Relaxed surfaces of Ga14Cu31Zn6 (R3m)

Miller indices refer to the conventional cell with roughly a = 12.2 Å, c = 15.1 Å. A slab's termination, or an adsorbate's site, needn't be the most stable one. Unless it was free, the lattice is the bulk crystal's, which may come from another functional.

A (11-20) slab with H added as an adsorbate (62 Cu, 28 Ga, 1 H and 12 Zn atoms), relaxed in RPBE with the first 68 atoms held:
103
Lattice="8.9021 0 0 -0.0206 12.5822 0 0 0 25.4241" pbc="T T F"
Ga 1.069 1.571 5.515
Ga 3.096 4.44 5.622
Ga 4.677 10.46 5.573
Ga 1.172 11.026 5.701
Zn 4.736 2.316 5.804
Cu 3.157 0.129 5.922
Cu 7.453 2.364 5.874
Cu 0.569 4.035 5.875
Cu 5.685 4.658 5.919
Cu 7.816 6.175 5.911
Zn 0.059 8.525 5.891
Cu 2.809 8.772 5.868
Cu 7.394 10.532 5.887
Cu 1.521 6.458 6.081
Cu 5.753 0.057 6.16
Ga 6.233 8.204 6.176
Cu 4.044 6.601 6.523
Ga 8.004 0.13 7.11
Cu 2.721 2.412 7.455
Ga 7.548 4.285 7.573
Cu 2.97 10.613 7.676
Cu 1.548 0.128 7.951
Cu 6.208 1.949 8.024
Cu 6.091 6.388 8.006
Cu 0.095 2.295 8.127
Cu 4.384 4.284 8.098
Zn 1.774 4.737 8.051
Ga 1.834 8.214 8.064
Cu 4.442 8.583 8.093
Cu 0.006 10.492 8.073
Zn 6.178 10.558 8.058
Cu 8.725 6.608 8.175
Ga 4.155 0.273 8.263
Ga 4.169 6.517 9.702
Cu 8.736 0.159 9.816
Cu 6.073 0.087 9.911
Ga 1.865 1.86 9.873
Cu 4.536 2.362 9.88
Cu 0.033 4.147 9.915
Zn 6.117 4.567 9.913
Cu 6.178 8.249 9.923
Cu 0.082 8.674 9.869
Cu 4.509 10.477 9.904
Zn 1.715 10.977 9.88
Cu 1.576 6.412 9.994
Cu 2.93 4.258 10.318
Ga 7.194 2.196 10.431
Cu 2.853 8.646 10.419
Ga 7.337 10.565 10.482
Ga 7.902 6.436 10.574
Cu 3.644 0.171 10.806
Cu 1.397 0.106 12.118
Cu 7.704 0.125 12.118
Cu 2.949 2.292 12.118
Zn 0.335 2.365 12.118
Ga 4.806 3.882 12.118
Cu 7.443 4.238 12.118
Ga 1.186 4.893 12.118
Cu 5.818 6.348 12.118
Cu 3.266 6.427 12.118
Ga 1.107 7.874 12.118
Cu 7.472 8.534 12.118
Zn 4.883 8.74 12.118
Cu 0.448 10.344 12.118
Ga 3.045 10.62 12.118
Cu 5.481 11.442 12.118
Cu 3.644 0.171 13.431
Ga 7.902 6.436 13.663
Ga 7.202 2.18 13.802
Ga 7.295 10.581 13.824
Cu 2.886 4.263 13.883
Cu 2.797 8.657 13.906
Cu 0.07 4.12 14.239
Cu 1.541 6.405 14.248
Cu 6.17 8.237 14.243
Cu 4.596 10.454 14.289
Cu 6.045 0.106 14.376
Cu 8.765 0.162 14.363
Ga 1.86 1.853 14.365
Cu 4.53 2.385 14.371
Zn 6.116 4.501 14.414
Cu 0.089 8.701 14.357
Zn 1.716 10.967 14.418
Ga 4.234 6.538 14.487
Cu 0.061 2.37 16.148
Cu 6.232 6.422 16.128
Cu 4.494 8.606 16.11
Cu 8.702 10.681 16.147
Ga 4.221 0.444 16.179
Cu 6.274 2.269 16.23
Cu 4.28 4.5 16.153
Cu 1.582 0.177 16.308
Cu 8.872 6.701 16.267
Zn 1.478 4.584 16.365
Cu 2.75 6.734 16.488
Cu 3.235 10.768 16.495
Zn 5.913 10.9 16.523
Cu 2.834 2.462 16.616
Ga 7.248 8.654 16.607
Ga 1.608 8.868 16.568
Ga 7.637 4.437 16.732
Ga 7.783 0.299 16.838
H 3.135 3.968 17.322

A (11-20) slab with H added as an adsorbate (62 Cu, 28 Ga, 1 H and 12 Zn atoms), relaxed in RPBE with the first 69 atoms held:
103
Lattice="8.9021 0 0 -0.0206 12.5822 0 0 0 25.4241" pbc="T T F"
Ga 7.751 0.258 6.164
Ga 7.629 4.407 6.223
Cu 2.866 6.583 6.348
Ga 7.304 8.61 6.336
Cu 2.877 2.409 6.388
Cu 3.214 10.733 6.417
Zn 5.938 10.831 6.412
Zn 1.565 4.51 6.545
Ga 1.698 8.727 6.463
Cu 1.579 0.143 6.631
Cu 6.238 2.268 6.674
Cu 8.872 6.622 6.69
Ga 4.243 0.387 6.752
Cu 0.07 2.342 6.773
Cu 4.311 4.446 6.769
Cu 6.203 6.413 6.77
Cu 4.474 8.576 6.819
Cu 8.761 10.631 6.763
Ga 4.245 6.532 8.442
Zn 6.12 4.514 8.531
Zn 1.736 10.939 8.507
Cu 6.066 0.09 8.559
Cu 8.773 0.127 8.576
Ga 1.833 1.836 8.582
Cu 4.549 2.359 8.56
Cu 0.103 8.682 8.569
Cu 4.605 10.458 8.624
Cu 0.084 4.133 8.675
Cu 1.569 6.424 8.668
Cu 6.173 8.253 8.671
Cu 2.93 4.258 9.005
Ga 7.194 2.196 9.118
Cu 2.853 8.646 9.106
Ga 7.337 10.565 9.17
Ga 7.902 6.436 9.261
Cu 3.644 0.171 9.493
Cu 1.397 0.106 10.806
Cu 7.704 0.125 10.806
Cu 2.949 2.292 10.806
Zn 0.335 2.365 10.806
Ga 4.806 3.882 10.806
Cu 7.443 4.238 10.806
Ga 1.186 4.893 10.806
Cu 5.818 6.348 10.806
Cu 3.266 6.427 10.806
Ga 1.107 7.874 10.806
Cu 7.472 8.534 10.806
Zn 4.883 8.74 10.806
Cu 0.448 10.344 10.806
Ga 3.045 10.62 10.806
Cu 5.481 11.442 10.806
Cu 3.644 0.171 12.118
Ga 7.902 6.436 12.35
Ga 7.337 10.565 12.442
Ga 7.194 2.196 12.493
Cu 2.853 8.646 12.506
Cu 2.93 4.258 12.606
Cu 1.576 6.412 12.93
Cu 6.073 0.087 13.014
Cu 4.536 2.362 13.044
Cu 0.033 4.147 13.009
Zn 6.117 4.567 13.011
Cu 6.178 8.249 13.001
Cu 4.509 10.477 13.02
Zn 1.715 10.977 13.045
Cu 8.736 0.159 13.109
Ga 1.865 1.86 13.051
Cu 0.082 8.674 13.055
Ga 4.169 6.517 13.223
Ga 4.166 0.145 14.658
Cu 8.672 6.283 14.718
Cu 4.417 8.595 14.746
Cu 6.142 1.918 14.913
Cu 0.126 2.419 14.871
Cu 4.479 4.203 14.863
Zn 1.775 4.605 14.897
Cu 6.031 6.433 14.945
Cu 0.049 10.51 14.883
Zn 6.123 10.583 14.911
Cu 1.541 0.147 14.967
Ga 1.636 8.234 15.039
Cu 2.87 2.312 15.375
Cu 2.868 10.567 15.358
Ga 7.197 4.192 15.546
Ga 7.953 0.158 15.633
Zn 7.62 8.441 15.604
Cu 3.537 6.404 15.864
Cu 5.774 0.116 16.851
Cu 1.265 6.426 16.865
Cu 3.167 0.166 17.014
Cu 3.167 8.63 16.998
Cu 7.434 10.653 17.035
Cu 7.503 2.178 17.065
Zn 4.807 2.439 17.137
Cu 7.581 6.255 17.05
Cu 0.331 4.11 17.192
Cu 5.312 5.022 17.196
Ga 5.491 7.681 17.339
Ga 1.067 11.162 17.306
Ga 1.184 1.736 17.369
Ga 2.9 4.295 17.401
Ga 4.758 10.497 17.41
H 0.04 5.733 17.924

A (11-20) slab (62 Cu, 28 Ga and 12 Zn atoms), relaxed in RPBE with the first 69 atoms held:
102
Lattice="8.9021 0 0 -0.0206 12.5822 0 0 0 25.4241" pbc="T T F"
Ga 7.751 0.258 6.164
Ga 7.629 4.407 6.223
Cu 2.866 6.583 6.348
Ga 7.304 8.61 6.336
Cu 2.877 2.409 6.388
Cu 3.214 10.733 6.417
Zn 5.938 10.831 6.412
Zn 1.565 4.51 6.545
Ga 1.698 8.727 6.463
Cu 1.579 0.143 6.631
Cu 6.238 2.268 6.674
Cu 8.872 6.622 6.69
Ga 4.243 0.387 6.752
Cu 0.07 2.342 6.773
Cu 4.311 4.446 6.769
Cu 6.203 6.413 6.77
Cu 4.474 8.576 6.819
Cu 8.761 10.631 6.763
Ga 4.245 6.532 8.442
Zn 6.12 4.514 8.531
Zn 1.736 10.939 8.507
Cu 6.066 0.09 8.559
Cu 8.773 0.127 8.576
Ga 1.833 1.836 8.582
Cu 4.549 2.359 8.56
Cu 0.103 8.682 8.569
Cu 4.605 10.458 8.624
Cu 0.084 4.133 8.675
Cu 1.569 6.424 8.668
Cu 6.173 8.253 8.671
Cu 2.93 4.258 9.005
Ga 7.194 2.196 9.118
Cu 2.853 8.646 9.106
Ga 7.337 10.565 9.17
Ga 7.902 6.436 9.261
Cu 3.644 0.171 9.493
Cu 1.397 0.106 10.806
Cu 7.704 0.125 10.806
Cu 2.949 2.292 10.806
Zn 0.335 2.365 10.806
Ga 4.806 3.882 10.806
Cu 7.443 4.238 10.806
Ga 1.186 4.893 10.806
Cu 5.818 6.348 10.806
Cu 3.266 6.427 10.806
Ga 1.107 7.874 10.806
Cu 7.472 8.534 10.806
Zn 4.883 8.74 10.806
Cu 0.448 10.344 10.806
Ga 3.045 10.62 10.806
Cu 5.481 11.442 10.806
Cu 3.644 0.171 12.118
Ga 7.902 6.436 12.35
Ga 7.337 10.565 12.442
Ga 7.194 2.196 12.493
Cu 2.853 8.646 12.506
Cu 2.93 4.258 12.606
Cu 1.576 6.412 12.93
Cu 6.073 0.087 13.014
Cu 4.536 2.362 13.044
Cu 0.033 4.147 13.009
Zn 6.117 4.567 13.011
Cu 6.178 8.249 13.001
Cu 4.509 10.477 13.02
Zn 1.715 10.977 13.045
Cu 8.736 0.159 13.109
Ga 1.865 1.86 13.051
Cu 0.082 8.674 13.055
Ga 4.169 6.517 13.223
Ga 4.163 0.163 14.657
Cu 8.688 6.264 14.748
Cu 4.434 8.603 14.75
Cu 6.128 1.92 14.924
Cu 0.116 2.393 14.851
Cu 4.475 4.21 14.871
Zn 1.798 4.591 14.88
Cu 6.035 6.435 14.901
Cu 0.053 10.507 14.886
Zn 6.13 10.581 14.91
Cu 1.547 0.138 14.958
Ga 1.671 8.258 15.007
Cu 2.867 2.316 15.398
Cu 2.886 10.571 15.35
Ga 7.949 0.156 15.638
Ga 7.195 4.186 15.571
Zn 7.639 8.438 15.623
Cu 3.598 6.415 15.86
Cu 1.295 6.414 16.776
Cu 5.774 0.123 16.859
Cu 3.179 0.143 17.016
Cu 0.356 4.085 17.034
Cu 7.594 6.23 17.02
Cu 3.17 8.63 16.997
Cu 7.439 10.649 17.036
Cu 7.499 2.171 17.077
Zn 4.8 2.455 17.165
Cu 5.316 5.021 17.2
Ga 5.52 7.694 17.326
Ga 1.076 11.163 17.286
Ga 1.184 1.699 17.356
Ga 4.766 10.492 17.404
Ga 2.869 4.348 17.457

A (11-20) slab (62 Cu, 28 Ga and 12 Zn atoms), relaxed in RPBE with the first 69 atoms held:
102
Lattice="8.9021 0 0 -0.0206 12.5822 0 0 0 25.4241" pbc="T T F"
Ga 7.751 0.258 6.164
Ga 7.629 4.407 6.223
Cu 2.866 6.583 6.348
Ga 7.304 8.61 6.336
Cu 2.877 2.409 6.388
Cu 3.214 10.733 6.417
Zn 5.938 10.831 6.412
Zn 1.565 4.51 6.545
Ga 1.698 8.727 6.463
Cu 1.579 0.143 6.631
Cu 6.238 2.268 6.674
Cu 8.872 6.622 6.69
Ga 4.243 0.387 6.752
Cu 0.07 2.342 6.773
Cu 4.311 4.446 6.769
Cu 6.203 6.413 6.77
Cu 4.474 8.576 6.819
Cu 8.761 10.631 6.763
Ga 4.245 6.532 8.442
Zn 6.12 4.514 8.531
Zn 1.736 10.939 8.507
Cu 6.066 0.09 8.559
Cu 8.773 0.127 8.576
Ga 1.833 1.836 8.582
Cu 4.549 2.359 8.56
Cu 0.103 8.682 8.569
Cu 4.605 10.458 8.624
Cu 0.084 4.133 8.675
Cu 1.569 6.424 8.668
Cu 6.173 8.253 8.671
Cu 2.93 4.258 9.005
Ga 7.194 2.196 9.118
Cu 2.853 8.646 9.106
Ga 7.337 10.565 9.17
Ga 7.902 6.436 9.261
Cu 3.644 0.171 9.493
Cu 1.397 0.106 10.806
Cu 7.704 0.125 10.806
Cu 2.949 2.292 10.806
Zn 0.335 2.365 10.806
Ga 4.806 3.882 10.806
Cu 7.443 4.238 10.806
Ga 1.186 4.893 10.806
Cu 5.818 6.348 10.806
Cu 3.266 6.427 10.806
Ga 1.107 7.874 10.806
Cu 7.472 8.534 10.806
Zn 4.883 8.74 10.806
Cu 0.448 10.344 10.806
Ga 3.045 10.62 10.806
Cu 5.481 11.442 10.806
Cu 3.644 0.171 12.118
Ga 7.902 6.436 12.35
Ga 7.337 10.565 12.442
Ga 7.194 2.196 12.493
Cu 2.853 8.646 12.506
Cu 2.93 4.258 12.606
Cu 1.576 6.412 12.93
Cu 6.073 0.087 13.014
Cu 4.536 2.362 13.044
Cu 0.033 4.147 13.009
Zn 6.117 4.567 13.011
Cu 6.178 8.249 13.001
Cu 4.509 10.477 13.02
Zn 1.715 10.977 13.045
Cu 8.736 0.159 13.109
Ga 1.865 1.86 13.051
Cu 0.082 8.674 13.055
Ga 4.169 6.517 13.223
Ga 4.154 0.263 14.656
Cu 8.726 6.592 14.75
Cu 0.098 2.297 14.796
Cu 4.387 4.288 14.824
Cu 4.444 8.581 14.831
Cu 6.198 1.941 14.9
Zn 1.774 4.727 14.868
Cu 6.09 6.387 14.915
Ga 1.842 8.199 14.856
Cu 0.033 10.476 14.876
Zn 6.206 10.518 14.857
Cu 1.547 0.124 14.966
Cu 2.949 10.601 15.248
Ga 7.537 4.272 15.352
Cu 2.729 2.406 15.471
Ga 7.988 0.115 15.773
Cu 4.053 6.594 16.42
Cu 5.756 0.05 16.763
Cu 1.518 6.45 16.835
Ga 6.224 8.201 16.765
Cu 3.161 0.127 16.994
Cu 7.448 2.349 17.045
Cu 0.568 4.019 17.033
Cu 5.687 4.647 17.011
Cu 7.815 6.168 17.017
Zn 0.052 8.525 17.004
Cu 7.394 10.531 17.042
Zn 4.739 2.308 17.135
Cu 2.815 8.763 17.059
Ga 3.095 4.429 17.296
Ga 1.173 11.039 17.277
Ga 1.054 1.545 17.379
Ga 4.666 10.466 17.357

A (11-20) slab with OH added as an adsorbate (62 Cu, 28 Ga, 1 H, 1 O and 12 Zn atoms), relaxed in RPBE with the first 68 atoms held:
104
Lattice="8.9021 0 0 -0.0206 12.5822 0 0 0 25.4241" pbc="T T F"
Ga 1.069 1.571 5.515
Ga 3.096 4.44 5.622
Ga 4.677 10.46 5.573
Ga 1.172 11.026 5.701
Zn 4.736 2.316 5.804
Cu 3.157 0.129 5.922
Cu 7.453 2.364 5.874
Cu 0.569 4.035 5.875
Cu 5.685 4.658 5.919
Cu 7.816 6.175 5.911
Zn 0.059 8.525 5.891
Cu 2.809 8.772 5.868
Cu 7.394 10.532 5.887
Cu 1.521 6.458 6.081
Cu 5.753 0.057 6.16
Ga 6.233 8.204 6.176
Cu 4.044 6.601 6.523
Ga 8.004 0.13 7.11
Cu 2.721 2.412 7.455
Ga 7.548 4.285 7.573
Cu 2.97 10.613 7.676
Cu 1.548 0.128 7.951
Cu 6.208 1.949 8.024
Cu 6.091 6.388 8.006
Cu 0.095 2.295 8.127
Cu 4.384 4.284 8.098
Zn 1.774 4.737 8.051
Ga 1.834 8.214 8.064
Cu 4.442 8.583 8.093
Cu 0.006 10.492 8.073
Zn 6.178 10.558 8.058
Cu 8.725 6.608 8.175
Ga 4.155 0.273 8.263
Ga 4.169 6.517 9.702
Cu 8.736 0.159 9.816
Cu 6.073 0.087 9.911
Ga 1.865 1.86 9.873
Cu 4.536 2.362 9.88
Cu 0.033 4.147 9.915
Zn 6.117 4.567 9.913
Cu 6.178 8.249 9.923
Cu 0.082 8.674 9.869
Cu 4.509 10.477 9.904
Zn 1.715 10.977 9.88
Cu 1.576 6.412 9.994
Cu 2.93 4.258 10.318
Ga 7.194 2.196 10.431
Cu 2.853 8.646 10.419
Ga 7.337 10.565 10.482
Ga 7.902 6.436 10.574
Cu 3.644 0.171 10.806
Cu 1.397 0.106 12.118
Cu 7.704 0.125 12.118
Cu 2.949 2.292 12.118
Zn 0.335 2.365 12.118
Ga 4.806 3.882 12.118
Cu 7.443 4.238 12.118
Ga 1.186 4.893 12.118
Cu 5.818 6.348 12.118
Cu 3.266 6.427 12.118
Ga 1.107 7.874 12.118
Cu 7.472 8.534 12.118
Zn 4.883 8.74 12.118
Cu 0.448 10.344 12.118
Ga 3.045 10.62 12.118
Cu 5.481 11.442 12.118
Cu 3.644 0.171 13.431
Ga 7.902 6.436 13.663
Ga 7.118 2.183 13.716
Ga 7.272 10.58 13.801
Cu 2.79 8.708 13.928
Cu 2.914 4.26 13.964
Cu 1.516 6.406 14.205
Cu 6.152 8.202 14.2
Cu 0.12 4.093 14.267
Zn 6.113 4.563 14.311
Cu 4.572 10.477 14.317
Cu 8.698 0.261 14.38
Ga 1.856 1.837 14.377
Cu 4.514 2.347 14.41
Cu 0.111 8.729 14.384
Zn 1.614 11.019 14.36
Cu 6.029 0.111 14.476
Ga 4.117 6.523 14.663
Ga 3.983 0.126 16.058
Cu 0.055 2.371 16.126
Cu 6.252 6.447 16.077
Cu 4.671 8.613 16.145
Cu 8.531 10.812 16.056
Cu 6.328 2.305 16.185
Cu 4.647 4.327 16.215
Cu 2.37 7.603 16.221
Zn 1.547 4.933 16.328
Cu 8.787 6.798 16.264
Cu 1.458 0.091 16.359
Cu 2.913 10.354 16.42
Cu 2.858 2.249 16.627
Ga 7.18 8.72 16.604
Zn 5.854 10.949 16.573
Ga 7.638 4.465 16.661
Ga 7.721 0.369 16.942
Ga 0.906 9.118 17.328
O 3.015 4.11 17.501
H 3.068 4.257 18.459

A (11-20) slab with OH added as an adsorbate (62 Cu, 28 Ga, 1 H, 1 O and 12 Zn atoms), relaxed in RPBE with the first 68 atoms held:
104
Lattice="8.9021 0 0 -0.0206 12.5822 0 0 0 25.4241" pbc="T T F"
Ga 1.069 1.571 5.515
Ga 3.096 4.44 5.622
Ga 4.677 10.46 5.573
Ga 1.172 11.026 5.701
Zn 4.736 2.316 5.804
Cu 3.157 0.129 5.922
Cu 7.453 2.364 5.874
Cu 0.569 4.035 5.875
Cu 5.685 4.658 5.919
Cu 7.816 6.175 5.911
Zn 0.059 8.525 5.891
Cu 2.809 8.772 5.868
Cu 7.394 10.532 5.887
Cu 1.521 6.458 6.081
Cu 5.753 0.057 6.16
Ga 6.233 8.204 6.176
Cu 4.044 6.601 6.523
Ga 8.004 0.13 7.11
Cu 2.721 2.412 7.455
Ga 7.548 4.285 7.573
Cu 2.97 10.613 7.676
Cu 1.548 0.128 7.951
Cu 6.208 1.949 8.024
Cu 6.091 6.388 8.006
Cu 0.095 2.295 8.127
Cu 4.384 4.284 8.098
Zn 1.774 4.737 8.051
Ga 1.834 8.214 8.064
Cu 4.442 8.583 8.093
Cu 0.006 10.492 8.073
Zn 6.178 10.558 8.058
Cu 8.725 6.608 8.175
Ga 4.155 0.273 8.263
Ga 4.169 6.517 9.702
Cu 8.736 0.159 9.816
Cu 6.073 0.087 9.911
Ga 1.865 1.86 9.873
Cu 4.536 2.362 9.88
Cu 0.033 4.147 9.915
Zn 6.117 4.567 9.913
Cu 6.178 8.249 9.923
Cu 0.082 8.674 9.869
Cu 4.509 10.477 9.904
Zn 1.715 10.977 9.88
Cu 1.576 6.412 9.994
Cu 2.93 4.258 10.318
Ga 7.194 2.196 10.431
Cu 2.853 8.646 10.419
Ga 7.337 10.565 10.482
Ga 7.902 6.436 10.574
Cu 3.644 0.171 10.806
Cu 1.397 0.106 12.118
Cu 7.704 0.125 12.118
Cu 2.949 2.292 12.118
Zn 0.335 2.365 12.118
Ga 4.806 3.882 12.118
Cu 7.443 4.238 12.118
Ga 1.186 4.893 12.118
Cu 5.818 6.348 12.118
Cu 3.266 6.427 12.118
Ga 1.107 7.874 12.118
Cu 7.472 8.534 12.118
Zn 4.883 8.74 12.118
Cu 0.448 10.344 12.118
Ga 3.045 10.62 12.118
Cu 5.481 11.442 12.118
Cu 3.644 0.171 13.431
Ga 7.902 6.436 13.663
Ga 7.321 10.562 13.793
Ga 7.217 2.155 13.913
Cu 2.885 4.261 13.931
Cu 2.836 8.635 13.859
Cu 0.131 8.722 14.237
Cu 8.792 0.086 14.346
Cu 4.597 2.376 14.292
Cu 0.064 4.127 14.319
Zn 6.129 4.544 14.275
Cu 1.536 6.426 14.255
Cu 6.066 0.029 14.414
Ga 1.868 1.854 14.435
Cu 6.175 8.326 14.388
Cu 4.567 10.463 14.372
Zn 1.758 10.941 14.417
Ga 4.245 6.496 14.47
Ga 4.141 0.014 16.023
Cu 8.788 2.238 16.103
Cu 6.21 6.344 16.122
Cu 4.274 8.379 16.11
Cu 4.499 4.305 16.187
Cu 8.847 6.001 16.24
Cu 1.556 0.142 16.322
Cu 0.048 10.468 16.291
Cu 6.029 1.871 16.368
Zn 1.692 4.091 16.395
Ga 1.577 8.314 16.401
Cu 2.846 6.235 16.545
Ga 7.744 8.248 16.541
Zn 6.265 10.513 16.489
Cu 3.279 2.196 16.595
Cu 2.807 10.519 16.686
Ga 7.178 4.091 16.766
Ga 7.843 0.073 16.851
O 4.644 9.87 17.617
H 4.72 9.517 18.52

A (11-20) slab with OH added as an adsorbate (62 Cu, 28 Ga, 1 H, 1 O and 12 Zn atoms), relaxed in RPBE with the first 69 atoms held:
104
Lattice="8.9021 0 0 -0.0206 12.5822 0 0 0 25.4241" pbc="T T F"
Ga 7.751 0.258 6.164
Ga 7.629 4.407 6.223
Cu 2.866 6.583 6.348
Ga 7.304 8.61 6.336
Cu 2.877 2.409 6.388
Cu 3.214 10.733 6.417
Zn 5.938 10.831 6.412
Zn 1.565 4.51 6.545
Ga 1.698 8.727 6.463
Cu 1.579 0.143 6.631
Cu 6.238 2.268 6.674
Cu 8.872 6.622 6.69
Ga 4.243 0.387 6.752
Cu 0.07 2.342 6.773
Cu 4.311 4.446 6.769
Cu 6.203 6.413 6.77
Cu 4.474 8.576 6.819
Cu 8.761 10.631 6.763
Ga 4.245 6.532 8.442
Zn 6.12 4.514 8.531
Zn 1.736 10.939 8.507
Cu 6.066 0.09 8.559
Cu 8.773 0.127 8.576
Ga 1.833 1.836 8.582
Cu 4.549 2.359 8.56
Cu 0.103 8.682 8.569
Cu 4.605 10.458 8.624
Cu 0.084 4.133 8.675
Cu 1.569 6.424 8.668
Cu 6.173 8.253 8.671
Cu 2.93 4.258 9.005
Ga 7.194 2.196 9.118
Cu 2.853 8.646 9.106
Ga 7.337 10.565 9.17
Ga 7.902 6.436 9.261
Cu 3.644 0.171 9.493
Cu 1.397 0.106 10.806
Cu 7.704 0.125 10.806
Cu 2.949 2.292 10.806
Zn 0.335 2.365 10.806
Ga 4.806 3.882 10.806
Cu 7.443 4.238 10.806
Ga 1.186 4.893 10.806
Cu 5.818 6.348 10.806
Cu 3.266 6.427 10.806
Ga 1.107 7.874 10.806
Cu 7.472 8.534 10.806
Zn 4.883 8.74 10.806
Cu 0.448 10.344 10.806
Ga 3.045 10.62 10.806
Cu 5.481 11.442 10.806
Cu 3.644 0.171 12.118
Ga 7.902 6.436 12.35
Ga 7.337 10.565 12.442
Ga 7.194 2.196 12.493
Cu 2.853 8.646 12.506
Cu 2.93 4.258 12.606
Cu 1.576 6.412 12.93
Cu 6.073 0.087 13.014
Cu 4.536 2.362 13.044
Cu 0.033 4.147 13.009
Zn 6.117 4.567 13.011
Cu 6.178 8.249 13.001
Cu 4.509 10.477 13.02
Zn 1.715 10.977 13.045
Cu 8.736 0.159 13.109
Ga 1.865 1.86 13.051
Cu 0.082 8.674 13.055
Ga 4.169 6.517 13.223
Ga 4.163 0.202 14.657
Cu 0.047 2.324 14.798
Cu 8.699 6.169 14.779
Cu 4.536 8.64 14.837
Cu 6.262 1.831 14.883
Cu 4.473 4.221 14.871
Zn 1.852 4.663 14.872
Cu 6.042 6.388 14.895
Ga 1.808 8.171 14.866
Zn 6.138 10.799 14.883
Cu 1.567 0.135 14.998
Cu 0.267 10.403 15.121
Zn 7.485 8.439 15.211
Cu 2.926 10.571 15.297
Cu 2.846 2.327 15.413
Ga 7.142 4.189 15.638
Cu 3.644 6.462 15.894
Ga 8.167 12.52 16.014
Cu 5.873 0.072 16.831
Cu 1.36 6.485 16.882
Cu 3.316 0.11 16.98
Cu 7.54 2.145 17.047
Zn 4.923 2.547 17.011
Cu 0.357 4.201 16.982
Cu 7.661 6.434 17.041
Cu 2.972 8.622 17.044
Cu 7.219 10.205 17.038
Cu 5.367 5.184 17.224
Ga 1.158 1.88 17.298
Ga 5.547 7.85 17.316
Ga 4.648 10.462 17.309
Ga 2.939 4.36 17.378
Ga 0.349 8.728 17.357
O 2.023 0.62 18.517
H 2.493 1.083 19.231

A (11-20) slab (62 Cu, 28 Ga and 12 Zn atoms), relaxed in RPBE with the first 68 atoms held:
102
Lattice="8.9021 0 0 -0.0206 12.5822 0 0 0 25.4241" pbc="T T F"
Ga 1.069 1.571 5.515
Ga 3.096 4.44 5.622
Ga 4.677 10.46 5.573
Ga 1.172 11.026 5.701
Zn 4.736 2.316 5.804
Cu 3.157 0.129 5.922
Cu 7.453 2.364 5.874
Cu 0.569 4.035 5.875
Cu 5.685 4.658 5.919
Cu 7.816 6.175 5.911
Zn 0.059 8.525 5.891
Cu 2.809 8.772 5.868
Cu 7.394 10.532 5.887
Cu 1.521 6.458 6.081
Cu 5.753 0.057 6.16
Ga 6.233 8.204 6.176
Cu 4.044 6.601 6.523
Ga 8.004 0.13 7.11
Cu 2.721 2.412 7.455
Ga 7.548 4.285 7.573
Cu 2.97 10.613 7.676
Cu 1.548 0.128 7.951
Cu 6.208 1.949 8.024
Cu 6.091 6.388 8.006
Cu 0.095 2.295 8.127
Cu 4.384 4.284 8.098
Zn 1.774 4.737 8.051
Ga 1.834 8.214 8.064
Cu 4.442 8.583 8.093
Cu 0.006 10.492 8.073
Zn 6.178 10.558 8.058
Cu 8.725 6.608 8.175
Ga 4.155 0.273 8.263
Ga 4.169 6.517 9.702
Cu 8.736 0.159 9.816
Cu 6.073 0.087 9.911
Ga 1.865 1.86 9.873
Cu 4.536 2.362 9.88
Cu 0.033 4.147 9.915
Zn 6.117 4.567 9.913
Cu 6.178 8.249 9.923
Cu 0.082 8.674 9.869
Cu 4.509 10.477 9.904
Zn 1.715 10.977 9.88
Cu 1.576 6.412 9.994
Cu 2.93 4.258 10.318
Ga 7.194 2.196 10.431
Cu 2.853 8.646 10.419
Ga 7.337 10.565 10.482
Ga 7.902 6.436 10.574
Cu 3.644 0.171 10.806
Cu 1.397 0.106 12.118
Cu 7.704 0.125 12.118
Cu 2.949 2.292 12.118
Zn 0.335 2.365 12.118
Ga 4.806 3.882 12.118
Cu 7.443 4.238 12.118
Ga 1.186 4.893 12.118
Cu 5.818 6.348 12.118
Cu 3.266 6.427 12.118
Ga 1.107 7.874 12.118
Cu 7.472 8.534 12.118
Zn 4.883 8.74 12.118
Cu 0.448 10.344 12.118
Ga 3.045 10.62 12.118
Cu 5.481 11.442 12.118
Cu 3.644 0.171 13.431
Ga 7.902 6.436 13.663
Ga 7.224 2.177 13.838
Ga 7.281 10.565 13.832
Cu 2.848 4.232 13.928
Cu 2.82 8.648 13.861
Cu 0.071 4.14 14.25
Cu 6.162 8.225 14.247
Ga 1.819 1.801 14.336
Cu 1.558 6.428 14.269
Cu 4.594 10.451 14.3
Cu 6.043 0.099 14.383
Cu 8.757 0.103 14.362
Cu 4.53 2.375 14.373
Zn 6.12 4.509 14.386
Cu 0.083 8.69 14.352
Zn 1.723 10.939 14.415
Ga 4.219 6.521 14.478
Cu 0.062 2.351 16.148
Cu 4.292 4.439 16.137
Cu 4.475 8.578 16.105
Ga 4.212 0.4 16.197
Cu 6.16 6.403 16.165
Cu 8.823 6.633 16.223
Cu 8.748 10.621 16.173
Cu 1.565 0.141 16.31
Cu 6.228 2.246 16.259
Zn 1.543 4.537 16.385
Cu 2.837 2.425 16.527
Ga 1.679 8.705 16.461
Cu 3.196 10.723 16.504
Zn 5.906 10.863 16.536
Cu 2.888 6.583 16.599
Ga 7.254 8.619 16.593
Ga 7.609 4.406 16.704
Ga 7.777 0.259 16.812
